Relaxed surfaces of TaW7 (Im-3m)

Miller indices refer to the conventional cell with roughly a = 6.4 Å. A slab's termination, or an adsorbate's site, needn't be the most stable one. Unless it was free, the lattice is the bulk crystal's, which may come from another functional.

A (110) slab with N added as an adsorbate (NTa4W28), relaxed in RPBE with the first 16 atoms held:
33
Lattice="3.706 5.2411 0 -7.412 5.2411 0 0 0 21.7084" pbc="T T F"
W -1.859 1.314 6.289
W 0.916 1.295 6.259
W -5.553 3.927 6.289
W -2.769 3.946 6.259
W 0.006 3.927 6.289
W 2.79 3.946 6.259
W -0.937 6.536 6.259
W -3.712 6.555 6.289
W 0 0 8.469
Ta -3.706 2.621 8.469
W -0.927 2.621 8.469
Ta 1.853 2.621 8.469
W -4.633 5.241 8.469
W -1.853 5.241 8.469
W 0.927 5.241 8.469
W -2.78 7.862 8.469
W -1.843 1.303 10.741
W -0.01 3.938 10.696
W 0.923 1.309 10.765
W -5.567 3.936 10.77
W -2.776 3.926 10.766
W 2.78 3.935 10.765
W -3.692 6.542 10.758
W -0.921 6.55 10.766
W -0.909 2.638 12.949
W -4.641 5.215 12.932
W 0.916 5.219 12.949
W -5.548 7.854 12.907
W -2.757 7.878 12.932
W -3.721 2.631 12.975
Ta -1.868 5.252 13.022
Ta -0.003 0.002 13.092
N -1.837 1.299 14.059

A (110) slab with N added as an adsorbate (NTa4W28), relaxed in RPBE with the first 16 atoms held:
33
Lattice="3.706 5.2411 0 -7.412 5.2411 0 0 0 21.7084" pbc="T T F"
W -1.859 1.314 6.289
W 0.916 1.295 6.259
W -5.553 3.927 6.289
W -2.769 3.946 6.259
W 0.006 3.927 6.289
W 2.79 3.946 6.259
W -0.937 6.536 6.259
W -3.712 6.555 6.289
W 0 0 8.469
Ta -3.706 2.621 8.469
W -0.927 2.621 8.469
Ta 1.853 2.621 8.469
W -4.633 5.241 8.469
W -1.853 5.241 8.469
W 0.927 5.241 8.469
W -2.78 7.862 8.469
W -2.778 3.939 10.75
W 2.777 3.946 10.713
W -0.922 6.545 10.743
W 0.931 1.317 10.755
W -5.564 3.937 10.765
W 0 3.937 10.769
W -3.697 6.548 10.765
W 1.861 6.539 10.764
W -3.677 2.613 12.927
W -1.003 2.652 12.925
W 0.908 5.239 12.941
W -2.767 7.859 12.874
W -4.606 5.186 12.988
Ta -1.842 5.234 13.041
W -5.548 7.846 12.988
Ta -3.703 10.479 13.056
N -5.981 6.286 14.108

A (110) slab with H added as an adsorbate (HTa2W14), relaxed in RPBE with the first 8 atoms held:
17
Lattice="5.559 0 0 -1.853 5.2411 0 0 0 21.7084" pbc="T T F"
W 0.916 1.295 6.259
W 3.7 1.314 6.289
W 0.006 3.927 6.289
W 2.79 3.946 6.259
W 0 0 8.469
W 2.78 0 8.469
W -0.927 2.621 8.469
Ta 1.853 2.621 8.469
W 0.931 1.306 10.747
W 3.716 1.302 10.754
W -0.006 3.938 10.757
W 2.781 3.93 10.752
W 2.781 0.011 12.926
W -0.916 2.612 12.909
W 1.872 2.586 12.934
Ta 0.025 0.002 13.032
H 2.13 4.27 14.043

A (110) slab with H added as an adsorbate (HTa2W14), relaxed in RPBE with the first 8 atoms held:
17
Lattice="5.559 0 0 -1.853 5.2411 0 0 0 21.7084" pbc="T T F"
W 0.916 1.295 6.259
W 3.7 1.314 6.289
W 0.006 3.927 6.289
W 2.79 3.946 6.259
W 0 0 8.469
W 2.78 0 8.469
W -0.927 2.621 8.469
Ta 1.853 2.621 8.469
W -0.006 3.935 10.749
W 0.928 1.31 10.753
W 3.718 1.302 10.754
W 2.781 3.93 10.753
W -0.898 2.622 12.935
W 1.836 2.633 12.927
W 0.935 5.214 12.935
Ta -1.842 5.233 13.021
H 3.17 1.689 13.974

A (110) slab with H added as an adsorbate (HTa2W14), relaxed in RPBE with the first 8 atoms held:
17
Lattice="5.559 0 0 -1.853 5.2411 0 0 0 21.7084" pbc="T T F"
W 0.916 1.295 6.259
W 3.7 1.314 6.289
W 0.006 3.927 6.289
W 2.79 3.946 6.259
W 0 0 8.469
W 2.78 0 8.469
W -0.927 2.621 8.469
Ta 1.853 2.621 8.469
W 3.718 1.302 10.747
W 0.928 1.306 10.752
W -0.006 3.935 10.755
W 2.784 3.93 10.752
W 2.801 0.005 12.94
W 1.87 2.609 12.917
W 4.635 2.599 12.94
Ta 5.552 0.005 13.027
H -0.417 4.226 14.012

A (110) slab with H added as an adsorbate (HTa2W14), relaxed in RPBE with the first 8 atoms held:
17
Lattice="5.559 0 0 -1.853 5.2411 0 0 0 21.7084" pbc="T T F"
W 0.916 1.295 6.259
W 3.7 1.314 6.289
W 0.006 3.927 6.289
W 2.79 3.946 6.259
W 0 0 8.469
W 2.78 0 8.469
W -0.927 2.621 8.469
Ta 1.853 2.621 8.469
W 3.724 1.309 10.737
W -0.018 3.932 10.737
W 0.94 1.298 10.759
W 2.766 3.943 10.759
W -0.927 2.621 12.881
W 1.853 2.621 12.911
W 2.78 0 13.017
Ta 0 0 13.063
H 2.78 0 14.791

A (110) slab with O added as an adsorbate (OTa4W28), relaxed in RPBE with the first 16 atoms held:
33
Lattice="3.706 5.2411 0 -7.412 5.2411 0 0 0 21.7084" pbc="T T F"
W -1.859 1.314 6.289
W 0.916 1.295 6.259
W -5.553 3.927 6.289
W -2.769 3.946 6.259
W 0.006 3.927 6.289
W 2.79 3.946 6.259
W -0.937 6.536 6.259
W -3.712 6.555 6.289
W 0 0 8.469
Ta -3.706 2.621 8.469
W -0.927 2.621 8.469
Ta 1.853 2.621 8.469
W -4.633 5.241 8.469
W -1.853 5.241 8.469
W 0.927 5.241 8.469
W -2.78 7.862 8.469
W -2.78 3.932 10.744
W -6.477 6.538 10.738
W -0.931 6.544 10.741
W -5.566 3.947 10.763
W -0.009 3.935 10.766
W 2.776 3.927 10.769
W -3.702 6.542 10.763
W 1.866 6.54 10.763
W -0.938 2.617 12.885
W -4.63 5.259 12.934
W -2.695 7.82 12.9
W 0.001 7.852 12.916
Ta -1.846 5.229 13.04
W 0.902 5.281 12.951
W -5.545 7.844 12.979
Ta -3.709 10.473 13.083
O 2.213 4.274 14.194

A (110) slab with O added as an adsorbate (OTa4W28), relaxed in RPBE with the first 16 atoms held:
33
Lattice="3.706 5.2411 0 -7.412 5.2411 0 0 0 21.7084" pbc="T T F"
Ta 0 0 6.192
Ta -1.853 5.241 6.192
W -3.706 2.621 6.293
W -0.927 2.621 6.301
W 1.853 2.621 6.293
W -4.633 5.241 6.301
W 0.927 5.241 6.301
W -2.78 7.862 6.301
W -1.853 1.31 8.469
W 0.927 1.31 8.469
W -5.559 3.931 8.469
W -2.78 3.931 8.469
W 0 3.931 8.469
W 2.78 3.931 8.469
W -3.706 6.551 8.469
W -0.927 6.551 8.469
W 0.001 0 10.741
W -1.864 5.249 10.738
Ta -5.558 7.861 10.741
Ta -3.706 2.62 10.764
W -0.927 2.623 10.764
W -4.625 5.244 10.763
W 0.924 5.241 10.764
W -2.78 7.853 10.763
W 0.012 3.923 12.903
W -5.64 3.988 12.911
W -3.696 6.544 12.944
W -1.812 1.281 12.959
W 0.909 1.307 12.963
W -2.785 3.946 13.012
W 2.777 3.948 12.963
W -0.943 6.551 13.012
O -3.17 2.242 14.172
